Relaxed surfaces of Ba4InO (Cmcm)

Miller indices refer to the conventional cell with roughly a = 5.6 Å, b = 21.1 Å, c = 7.9 Å. A slab's termination, or an adsorbate's site, needn't be the most stable one. Unless it was free, the lattice is the bulk crystal's, which may come from another functional.

A (010) slab (8 Ba, 2 In and 2 O atoms, net moment 1.9 μB), relaxed in RPBE:
12
Lattice="5.528 0 0 0 7.6747 0 0 0 23.2589" pbc="T T F"
Ba 0 0.006 7.687
Ba 0 3.831 7.687
O 0 1.919 9.437
In 2.764 5.756 9.564
Ba 2.764 1.919 9.771
Ba 0 0 11.629
Ba 0 3.837 11.629
Ba 2.764 5.756 13.488
In 2.764 1.919 13.695
O 0 5.756 13.822
Ba 0 3.843 15.572
Ba 0 7.669 15.572

A (010) slab with N added as an adsorbate (8 Ba, 2 In, 1 N and 2 O atoms, net moment 0.9 μB), relaxed in RPBE with the first 7 atoms held:
13
Lattice="5.528 0 0 0 7.6747 0 0 0 23.2589" pbc="T T F"
Ba 0 0.006 6.437
Ba 0 3.831 6.437
O 0 1.919 8.187
In 2.764 5.756 8.314
Ba 2.764 1.919 8.521
Ba 0 0 10.379
Ba 0 3.837 10.379
Ba 2.76 5.853 12.241
In 2.762 2.044 12.435
O 5.503 5.7 12.549
N 2.511 0.182 13.56
Ba 0.077 0.2 14.267
Ba 5.522 4.077 14.343

A (010) slab with N added as an adsorbate (8 Ba, 2 In, 1 N and 2 O atoms, net moment 0.9 μB), relaxed in RPBE with the first 7 atoms held:
13
Lattice="5.528 0 0 0 7.6747 0 0 0 23.2589" pbc="T T F"
Ba 0 0.006 6.437
Ba 0 3.831 6.437
O 0 1.919 8.187
In 2.764 5.756 8.314
Ba 2.764 1.919 8.521
Ba 0 0 10.379
Ba 0 3.837 10.379
Ba 2.764 5.87 12.253
In 2.764 2.043 12.448
O 0 5.737 12.562
N 2.764 0.181 13.615
Ba 0 0.212 14.253
Ba 0 4.091 14.347

A (010) slab with N added as an adsorbate (8 Ba, 2 In, 1 N and 2 O atoms, net moment 1.4 μB), relaxed in RPBE with the first 7 atoms held:
13
Lattice="5.528 0 0 0 7.6747 0 0 0 23.2589" pbc="T T F"
Ba 0 0.006 6.437
Ba 0 3.831 6.437
O 0 1.919 8.187
In 2.764 5.756 8.314
Ba 2.764 1.919 8.521
Ba 0 0 10.379
Ba 0 3.837 10.379
In 2.804 1.927 12.238
Ba 2.747 5.768 12.173
O 5.527 5.688 12.38
N 5.073 1.727 12.537
Ba 5.483 3.607 14.11
Ba 5.478 7.66 14.205

A (010) slab with C added as an adsorbate (8 Ba, 1 C, 2 In and 2 O atoms, net moment 1.1 μB), relaxed in RPBE with the first 7 atoms held:
13
Lattice="5.528 0 0 0 7.6747 0 0 0 23.2589" pbc="T T F"
Ba 0 0.006 6.437
Ba 0 3.831 6.437
O 0 1.919 8.187
In 2.764 5.756 8.314
Ba 2.764 1.919 8.521
Ba 0 0 10.379
Ba 0 3.837 10.379
Ba 2.764 5.784 12.228
In 2.764 1.908 12.38
O 0 5.973 12.582
C 2.764 3.675 13.661
Ba 0 0.029 14.288
Ba 0 3.869 14.372

A (010) slab with O added as an adsorbate (8 Ba, 2 In and 3 O atoms, net moment 0.9 μB), relaxed in RPBE with the first 7 atoms held:
13
Lattice="5.528 0 0 0 7.6747 0 0 0 23.2589" pbc="T T F"
Ba 0 0.006 6.437
Ba 0 3.831 6.437
O 0 1.919 8.187
In 2.764 5.756 8.314
Ba 2.764 1.919 8.521
Ba 0 0 10.379
Ba 0 3.837 10.379
O 5.494 5.759 12.246
In 2.814 1.918 12.29
Ba 2.836 5.753 12.421
Ba 0.365 3.881 14.414
Ba 0.359 7.622 14.406
O 1.74 5.753 14.753
